Relaxed surfaces of Sm3ScSe4O25H12 (P1)

Miller indices refer to the conventional cell with roughly a = 9.4 Å, b = 7.2 Å, c = 7.5 Å, alpha = 104.6°, beta = 87.4°, gamma = 89.0°. A slab's termination, or an adsorbate's site, needn't be the most stable one. Unless it was free, the lattice is the bulk crystal's, which may come from another functional.

A (001) slab (24 H, 50 O, 2 Sc, 8 Se and 6 Sm atoms), relaxed in r2SCAN+rVV10 with the first 44 atoms held:
90
Lattice="7.1593 0 0 -0.1653 9.4317 0 0 0 29.9502" pbc="T T F"
Sm 1.628 2.615 12.002
Sm 5.115 7.26 12.002
O 6.436 2.574 12.218
O 3.956 2.737 12.287
O 2.793 7.508 12.251
O 5.148 0.117 12.406
O 1.726 4.82 12.54
O 0.258 7.444 12.466
O 5.383 4.996 12.682
O 1.683 0.373 12.911
Se 5.259 3.42 13.069
Se 1.572 8.206 13.144
H 2.118 5.033 13.396
O 4.903 0.649 13.707
H 5.757 0.511 14.182
O 1.233 2.794 14.483
O 4.853 7.166 14.469
O 5.346 3.211 14.662
H 4.129 6.531 14.667
O 1.754 7.817 14.712
H 0.677 2.035 14.764
H 5.646 6.707 14.814
H 0.224 4.872 14.899
H 3.727 0.943 14.953
H 2.016 2.696 15.051
O 3.066 5.118 15.095
H 0.72 6.348 15.104
O 7.053 0.494 15.191
O 0.008 5.712 15.336
H 2.586 0.017 15.412
O 3.057 0.837 15.66
H 6.296 3.17 16.442
H 3.706 8.082 16.555
Se 3.213 4.74 16.665
Se 6.924 0.073 16.756
O 3.255 3.14 16.927
O 6.657 7.896 16.938
O 6.718 3.463 17.26
O 4.498 5.584 17.322
O 3.315 8.328 17.401
O 5.616 0.826 17.471
O 1.989 5.473 17.54
O 1.043 0.734 17.602
Sm 6.805 5.646 17.814
H 2.888 6.017 7.873
O 2.087 0.893 8.025
O 4.83 5.44 7.955
H 1.939 4.847 8.099
H 3.974 1.136 8.154
H 5.039 2.26 8.165
O 1.988 5.809 8.178
O 4.888 1.346 8.443
H 5.486 8.56 9.343
Se 5.103 5.141 9.512
Se 1.746 0.497 9.55
H 0.661 3.442 9.558
O 5.352 3.55 9.798
O 1.452 8.32 9.784
O 1.351 3.87 10.077
O 6.364 6.054 10.135
O 0.395 1.251 10.196
O 5.121 8.764 10.21
O 2.957 1.159 10.528
O 3.872 5.779 10.453
Sm 1.525 6.08 10.621
Sc 5.16 1.322 10.712
Sc 3.355 0.901 17.86
Sm 6.935 2.183 19.174
O 2.149 2.335 19.229
Sm 3.214 6.861 19.168
O 0.883 7.233 19.313
O 4.608 2.156 19.628
O 3.137 9.145 19.584
O 7.057 4.387 19.728
O 5.534 6.954 19.655
O 3.556 4.607 19.84
Se 3.315 3.039 20.197
O 6.577 9.375 20.191
Se 6.829 7.771 20.327
H 6.949 4.717 20.624
O 2.808 0.129 20.87
H 3.631 0.325 21.343
O 0.301 2.157 21.623
O 2.729 6.687 21.593
H 0.26 1.216 21.839
H 1.22 2.425 21.833
O 2.989 2.885 21.773
O -0.013 7.308 21.84
H 2.849 5.785 21.913
H 1.83 6.964 21.867
